Relaxed structures from a DFT study of gaseous CrOF4; name: tetrafluorooxochromium

They can include metastable forms and fragments. An ion may have rearranged or come apart. Learned potentials proposed many of the starting structures.

The neutral form of CrOF4 (1 Cr, 4 F and 1 O atoms, singlet), relaxed in ωB97X-D3(BJ):
6
pbc="F F F"
Cr -0.02 -0.021 0.039
O -0.642 -0.654 1.248
F -1.338 0.358 -1
F 0.299 -1.325 -1.036
F 1.67 -0.02 0.355
F 0.031 1.662 0.393

The cation of CrOF4 (1 Cr, 4 F and 1 O atoms, charge +1, doublet), relaxed in ωB97X-D3(BJ):
6
pbc="F F F"
Cr 0.644 0.074 0.029
O -1.173 -0.412 0.479
F -1.999 -0.034 -0.46
F 0.784 -0.786 -1.387
F 1.301 -0.563 1.414
F 0.444 1.72 -0.075

The anion of CrOF4 (1 Cr, 4 F and 1 O atoms, charge -1, doublet), relaxed in ωB97X-D3(BJ):
6
pbc="F F F"
Cr -0.037 -0.036 0.069
O -0.681 -0.673 1.291
F -1.371 0.364 -1.062
F 0.332 -1.375 -1.068
F 1.73 -0.009 0.381
F 0.028 1.728 0.389
